Relaxed structures: P6/mmm LaGa2(0001) on P63/mmc GaSe(0001)

7 cells of LaGa2(0001) on 9 of GaSe(0001), with [1-540] along [11-20]; the film is strained by −0.5% and −0.5% in the plane and +0.6% along its normal. The learned potential PET-MAD placed the film on the substrate, for up to three pairs of terminations. DFT then relaxed up to 6 Å on each side of the interface, with the rest of the substrate held and the rest of the film rigid, and the same atoms of each slab alone.

The interface (96 Ga, 21 La and 54 Se atoms), relaxed in r2SCAN+rVV10:
171
Lattice="11.2725 0 0 -5.6362 9.7623 0 0 0 48" pbc="T T F"
Se -0.001 2.173 6.985
Se 3.757 2.173 6.985
Se 7.514 2.173 6.985
Se -1.88 5.427 6.985
Se 1.878 5.427 6.985
Se 5.635 5.427 6.985
Se -3.759 8.681 6.985
Se -0.001 8.681 6.985
Se 3.756 8.681 6.985
Ga 1.877 1.087 8.148
Ga 5.634 1.087 8.148
Ga 9.392 1.087 8.148
Ga -0.002 4.341 8.148
Ga 3.755 4.341 8.148
Ga 7.513 4.341 8.148
Ga -1.881 7.596 8.148
Ga 1.877 7.596 8.148
Ga 5.634 7.596 8.148
Ga 1.88 1.085 10.589
Ga 5.637 1.085 10.589
Ga 9.395 1.085 10.589
Ga 0.001 4.339 10.589
Ga 3.759 4.339 10.589
Ga 7.516 4.339 10.589
Ga -1.878 7.593 10.589
Ga 1.88 7.593 10.589
Ga 5.637 7.593 10.589
Se 0 2.169 11.751
Se 3.758 2.169 11.751
Se 7.515 2.169 11.751
Se -1.879 5.423 11.751
Se 1.879 5.423 11.751
Se 5.636 5.423 11.751
Se -3.757 8.678 11.751
Se 0 8.678 11.751
Se 3.758 8.678 11.751
Se 1.879 1.085 15.01
Se 5.636 1.085 15.01
Se 9.394 1.085 15.01
Se 0 4.339 15.01
Se 3.758 4.339 15.01
Se 7.515 4.339 15.01
Se -1.879 7.593 15.01
Se 1.879 7.593 15.01
Se 5.636 7.593 15.01
Ga 0 2.169 16.17
Ga 3.758 2.169 16.17
Ga 7.515 2.169 16.17
Ga -1.879 5.423 16.17
Ga 1.879 5.423 16.17
Ga 5.636 5.423 16.17
Ga -3.757 8.678 16.17
Ga 0 8.678 16.17
Ga 3.758 8.678 16.17
Ga 0 2.169 18.603
Ga 3.758 2.169 18.603
Ga 7.515 2.169 18.603
Ga -1.879 5.423 18.603
Ga 1.879 5.423 18.603
Ga 5.636 5.423 18.603
Ga -3.757 8.678 18.603
Ga 0 8.678 18.603
Ga 3.758 8.678 18.603
Se 1.879 1.085 19.762
Se 5.636 1.085 19.762
Se 9.394 1.085 19.762
Se 0 4.339 19.762
Se 3.758 4.339 19.762
Se 7.515 4.339 19.762
Se -1.879 7.593 19.762
Se 1.879 7.593 19.762
Se 5.636 7.593 19.762
Se 0 2.169 23.022
Se 3.758 2.169 23.022
Se 7.515 2.169 23.022
Se -1.879 5.423 23.022
Se 1.879 5.423 23.022
Se 5.636 5.423 23.022
Se -3.757 8.678 23.022
Se 0 8.678 23.022
Se 3.758 8.678 23.022
Ga 5.646 1.095 24.106
Ga 7.562 4.331 24.141
Ga 3.716 4.351 24.12
Ga 5.624 7.609 24.117
Ga 1.863 1.06 24.166
Ga 9.42 1.061 24.16
Ga 0.003 4.365 24.302
Ga -1.899 7.62 24.26
Ga 1.892 7.578 24.31
Ga 5.353 0.559 26.389
Ga 5.685 7.497 26.537
Ga 1.794 0.946 26.63
Ga 9.483 0.921 26.627
Ga 7.633 4 26.594
Ga 3.64 4.366 26.565
Ga -0.238 5.551 26.558
Ga -1.195 8.012 26.619
Ga 1.483 7.881 26.81
Se 7.311 1.689 27.57
Se 3.745 2.128 27.608
Se 5.728 5.248 27.627
Se -3.773 8.483 27.751
Se 0.017 1.967 27.932
Se 3.899 8.524 27.862
Se 1.994 5.467 28.077
Se -1.987 4.726 28.297
Se -0.907 8.591 29.122
La 1.617 8.028 30.167
La 0.443 3.943 30.318
La 5.449 9.59 30.285
La 7.818 2.654 30.402
La 4.431 5.299 30.402
La -2.772 6.787 30.374
La 3.72 1.156 30.49
Ga 8.58 0.231 32.328
Ga -0.296 6.3 32.394
Ga 6.12 7.207 32.382
Ga 6.168 0.673 32.484
Ga 1.296 1.661 32.476
Ga -1.108 2.106 32.466
Ga 5.351 3.017 32.454
Ga 2.913 3.502 32.484
Ga 6.946 4.887 32.487
Ga 2.104 5.824 32.495
Ga -3.53 9.074 32.51
Ga -1.898 4.443 32.567
Ga 3.741 7.674 32.574
Ga -1.102 8.601 32.728
La 7.746 2.544 34.739
La 1.323 8.143 34.732
La 5.338 9.533 34.742
La 3.722 1.181 34.764
La 0.504 3.974 34.753
La 4.529 5.354 34.757
La -2.727 6.745 34.759
Ga 8.553 0.238 36.97
Ga 6.137 0.703 36.97
Ga 1.306 1.632 36.97
Ga -1.109 2.097 36.97
Ga 5.332 3.027 36.97
Ga 2.917 3.492 36.97
Ga -1.915 4.422 36.97
Ga 6.942 4.887 36.97
Ga 2.111 5.816 36.97
Ga -0.304 6.281 36.97
Ga 6.137 7.211 36.97
Ga 3.722 7.676 36.97
Ga -1.109 8.605 36.97
Ga -3.525 9.07 36.97
La 3.728 1.168 39.146
La 7.754 2.562 39.146
La 0.507 3.957 39.146
La 4.533 5.352 39.146
La -2.713 6.746 39.146
La 1.313 8.141 39.146
La 5.339 9.535 39.146
Ga 8.555 0.23 41.069
Ga 6.138 0.694 41.07
Ga 1.309 1.624 41.069
Ga -1.108 2.089 41.07
Ga 5.335 3.019 41.069
Ga 2.918 3.484 41.07
Ga -1.912 4.413 41.069
Ga 6.944 4.878 41.07
Ga 2.114 5.808 41.069
Ga -0.303 6.273 41.07
Ga 6.14 7.203 41.069
Ga 3.723 7.667 41.07
Ga -1.107 8.597 41.069
Ga -3.524 9.062 41.07

The strained slab of P6/mmm LaGa2(0001) alone (42 Ga and 21 La atoms), relaxed in r2SCAN+rVV10:
63
Lattice="11.2725 0 0 -5.6362 9.7623 0 0 0 24" pbc="T T F"
La 3.586 1.057 6.619
La 7.611 2.452 6.62
La 0.364 3.846 6.619
La 4.391 5.241 6.619
La -2.856 6.635 6.619
La 1.17 8.03 6.619
La 5.195 9.424 6.62
Ga 8.412 0.128 8.543
Ga 1.165 1.522 8.542
Ga 5.191 2.917 8.543
Ga -2.055 4.312 8.542
Ga 1.97 5.706 8.542
Ga 5.997 7.101 8.541
Ga -1.251 8.495 8.541
Ga 5.999 0.588 8.791
Ga 10.025 1.982 8.791
Ga 2.778 3.377 8.791
Ga 6.805 4.772 8.792
Ga -0.442 6.166 8.794
Ga 3.584 7.561 8.79
Ga -3.663 8.955 8.793
La 3.579 1.055 10.96
La 7.605 2.45 10.96
La 0.358 3.844 10.96
La 4.384 5.239 10.96
La -2.862 6.633 10.96
La 1.163 8.028 10.96
La 5.189 9.422 10.96
Ga 8.409 0.128 13.172
Ga 5.994 0.592 13.172
Ga 1.163 1.522 13.172
Ga 10.02 1.987 13.172
Ga 5.189 2.917 13.172
Ga 2.773 3.382 13.172
Ga -2.058 4.311 13.172
Ga 6.799 4.776 13.172
Ga 1.968 5.706 13.172
Ga -0.447 6.171 13.172
Ga 5.994 7.1 13.172
Ga 3.579 7.565 13.172
Ga -1.253 8.495 13.172
Ga -3.668 8.96 13.172
La 3.585 1.057 15.348
La 7.611 2.452 15.348
La 0.364 3.847 15.348
La 4.39 5.241 15.348
La -2.857 6.636 15.348
La 1.169 8.03 15.348
La 5.195 9.425 15.348
Ga 8.412 0.119 17.271
Ga 5.995 0.584 17.273
Ga 1.166 1.514 17.271
Ga 10.021 1.979 17.273
Ga 5.192 2.908 17.271
Ga 2.774 3.373 17.273
Ga -2.055 4.303 17.271
Ga 6.8 4.768 17.273
Ga 1.971 5.698 17.271
Ga -0.446 6.162 17.273
Ga 5.997 7.092 17.271
Ga 3.58 7.557 17.273
Ga -1.25 8.487 17.271
Ga -3.667 8.952 17.273

The interface (96 Ga, 21 La and 54 Se atoms), relaxed in r2SCAN+rVV10:
171
Lattice="11.2725 0 0 -5.6362 9.7623 0 0 0 48" pbc="T T F"
Se -0.001 2.173 6.831
Se 3.757 2.173 6.831
Se 7.514 2.173 6.831
Se -1.88 5.427 6.831
Se 1.878 5.427 6.831
Se 5.635 5.427 6.831
Se -3.759 8.681 6.831
Se -0.001 8.681 6.831
Se 3.756 8.681 6.831
Ga 1.877 1.087 7.994
Ga 5.634 1.087 7.994
Ga 9.392 1.087 7.994
Ga -0.002 4.341 7.994
Ga 3.755 4.341 7.994
Ga 7.513 4.341 7.994
Ga -1.881 7.596 7.994
Ga 1.877 7.596 7.994
Ga 5.634 7.596 7.994
Ga 1.88 1.085 10.435
Ga 5.637 1.085 10.435
Ga 9.395 1.085 10.435
Ga 0.001 4.339 10.435
Ga 3.759 4.339 10.435
Ga 7.516 4.339 10.435
Ga -1.878 7.593 10.435
Ga 1.88 7.593 10.435
Ga 5.637 7.593 10.435
Se 0 2.169 11.596
Se 3.758 2.169 11.596
Se 7.515 2.169 11.596
Se -1.879 5.423 11.596
Se 1.879 5.423 11.596
Se 5.636 5.423 11.596
Se -3.757 8.678 11.596
Se 0 8.678 11.596
Se 3.758 8.678 11.596
Se 1.879 1.085 14.856
Se 5.636 1.085 14.856
Se 9.394 1.085 14.856
Se 0 4.339 14.856
Se 3.758 4.339 14.856
Se 7.515 4.339 14.856
Se -1.879 7.593 14.856
Se 1.879 7.593 14.856
Se 5.636 7.593 14.856
Ga 0 2.169 16.016
Ga 3.758 2.169 16.016
Ga 7.515 2.169 16.016
Ga -1.879 5.423 16.016
Ga 1.879 5.423 16.016
Ga 5.636 5.423 16.016
Ga -3.757 8.678 16.016
Ga 0 8.678 16.016
Ga 3.758 8.678 16.016
Ga 0 2.169 18.449
Ga 3.758 2.169 18.449
Ga 7.515 2.169 18.449
Ga -1.879 5.423 18.449
Ga 1.879 5.423 18.449
Ga 5.636 5.423 18.449
Ga -3.757 8.678 18.449
Ga 0 8.678 18.449
Ga 3.758 8.678 18.449
Se 1.879 1.085 19.608
Se 5.636 1.085 19.608
Se 9.394 1.085 19.608
Se 0 4.339 19.608
Se 3.758 4.339 19.608
Se 7.515 4.339 19.608
Se -1.879 7.593 19.608
Se 1.879 7.593 19.608
Se 5.636 7.593 19.608
Se 0 2.169 22.868
Se 3.758 2.169 22.868
Se 7.515 2.169 22.868
Se -1.879 5.423 22.868
Se 1.879 5.423 22.868
Se 5.636 5.423 22.868
Se -3.757 8.678 22.868
Se 0 8.678 22.868
Se 3.758 8.678 22.868
Ga 1.88 1.086 24.026
Ga 5.636 1.084 24.021
Ga 9.393 1.084 24.018
Ga 0 4.336 24.024
Ga 3.756 4.34 24.023
Ga 7.517 4.34 24.022
Ga -1.879 7.595 24.019
Ga 1.879 7.594 24.018
Ga 5.635 7.591 24.023
Ga 5.655 1.073 26.446
Ga 9.39 1.064 26.441
Ga -1.864 7.599 26.444
Ga 1.878 7.599 26.441
Ga 1.89 1.076 26.46
Ga 0 4.33 26.458
Ga 3.755 4.336 26.456
Ga 7.519 4.322 26.452
Ga 5.631 7.592 26.452
Se 0 2.145 27.621
Se 3.777 2.172 27.621
Se 7.529 2.16 27.618
Se -1.874 5.43 27.618
Se 1.866 5.427 27.617
Se 5.638 5.41 27.623
Se -3.756 8.671 27.62
Se 0.005 8.677 27.615
Se 3.755 8.667 27.616
Ga 0.133 1.455 30.709
Ga 4.155 2.823 30.726
Ga 5.767 4.694 30.717
Ga 0.96 5.624 30.748
Ga -1.482 6.079 30.726
Ga 7.38 0.042 30.835
Ga 4.962 0.487 30.826
Ga 8.971 1.906 30.818
Ga 1.746 3.299 30.834
Ga 8.178 4.221 30.837
Ga 4.965 7.034 30.824
Ga 2.559 7.491 30.84
Ga -2.273 8.408 30.818
Ga -4.702 8.875 30.757
La 2.54 0.968 32.716
La 6.546 2.365 32.733
La -0.669 3.77 32.717
La 3.372 5.155 32.72
La 7.379 6.552 32.714
La 0.142 7.925 32.74
La 4.169 9.368 32.739
Ga 7.379 0.044 35.039
Ga 4.964 0.509 35.039
Ga 0.133 1.439 35.039
Ga 8.99 1.904 35.039
Ga 4.159 2.833 35.039
Ga 1.743 3.298 35.039
Ga 8.185 4.228 35.039
Ga 5.769 4.693 35.039
Ga 0.938 5.623 35.039
Ga -1.478 6.087 35.039
Ga 4.964 7.017 35.039
Ga 2.548 7.482 35.039
Ga -2.283 8.412 35.039
Ga -4.698 8.877 35.039
La 2.556 0.975 37.201
La 6.582 2.37 37.201
La -0.665 3.765 37.201
La 3.361 5.159 37.201
La 7.387 6.554 37.201
La 0.14 7.949 37.201
La 4.166 9.343 37.201
Ga 4.966 0.506 39.517
Ga 8.992 1.901 39.517
Ga 1.746 3.295 39.517
Ga 5.771 4.69 39.517
Ga -1.475 6.085 39.517
Ga 2.551 7.479 39.517
Ga -4.696 8.874 39.517
Ga 7.381 0.042 39.556
Ga 0.134 1.437 39.556
Ga 4.16 2.831 39.556
Ga 8.186 4.226 39.556
Ga 0.939 5.62 39.556
Ga 4.965 7.015 39.556
Ga -2.282 8.409 39.556
La 2.55 0.976 41.477
La 6.576 2.371 41.477
La -0.671 3.766 41.477
La 3.355 5.16 41.477
La 7.381 6.555 41.477
La 0.134 7.949 41.477
La 4.16 9.344 41.477

The strained slab of P6/mmm LaGa2(0001) alone (42 Ga and 21 La atoms), relaxed in r2SCAN+rVV10:
63
Lattice="11.2725 0 0 -5.6362 9.7623 0 0 0 24" pbc="T T F"
Ga 7.38 0.045 6.584
Ga 4.962 0.507 6.585
Ga 0.133 1.44 6.584
Ga 8.988 1.901 6.585
Ga 4.159 2.834 6.584
Ga 1.741 3.296 6.585
Ga 8.185 4.229 6.584
Ga 5.767 4.691 6.585
Ga 0.939 5.624 6.584
Ga -1.48 6.085 6.585
Ga 4.964 7.018 6.584
Ga 2.546 7.48 6.585
Ga -2.282 8.413 6.584
Ga -4.7 8.874 6.585
La 2.547 0.973 8.516
La 6.573 2.368 8.516
La -0.673 3.763 8.516
La 3.352 5.157 8.516
La 7.378 6.552 8.516
La 0.132 7.946 8.516
La 4.158 9.341 8.516
Ga 7.378 0.044 10.847
Ga 4.962 0.509 10.847
Ga 0.131 1.438 10.847
Ga 8.988 1.903 10.847
Ga 4.157 2.833 10.847
Ga 1.741 3.298 10.847
Ga 8.183 4.228 10.847
Ga 5.767 4.693 10.847
Ga 0.936 5.622 10.847
Ga -1.48 6.087 10.847
Ga 4.962 7.017 10.847
Ga 2.546 7.482 10.847
Ga -2.285 8.412 10.847
Ga -4.7 8.876 10.847
La 2.554 0.975 13.009
La 6.58 2.37 13.009
La -0.667 3.764 13.009
La 3.359 5.159 13.009
La 7.385 6.554 13.009
La 0.138 7.948 13.009
La 4.164 9.343 13.009
Ga 4.964 0.506 15.325
Ga 8.99 1.9 15.325
Ga 1.744 3.295 15.325
Ga 5.77 4.69 15.325
Ga -1.477 6.084 15.325
Ga 2.549 7.479 15.325
Ga -4.698 8.873 15.325
Ga 7.379 0.042 15.364
Ga 0.132 1.436 15.364
Ga 4.158 2.831 15.364
Ga 8.184 4.225 15.364
Ga 0.937 5.62 15.364
Ga 4.963 7.015 15.364
Ga -2.284 8.409 15.364
La 2.548 0.976 17.285
La 6.574 2.371 17.285
La -0.673 3.765 17.285
La 3.353 5.16 17.285
La 7.379 6.554 17.285
La 0.132 7.949 17.285
La 4.158 9.344 17.285
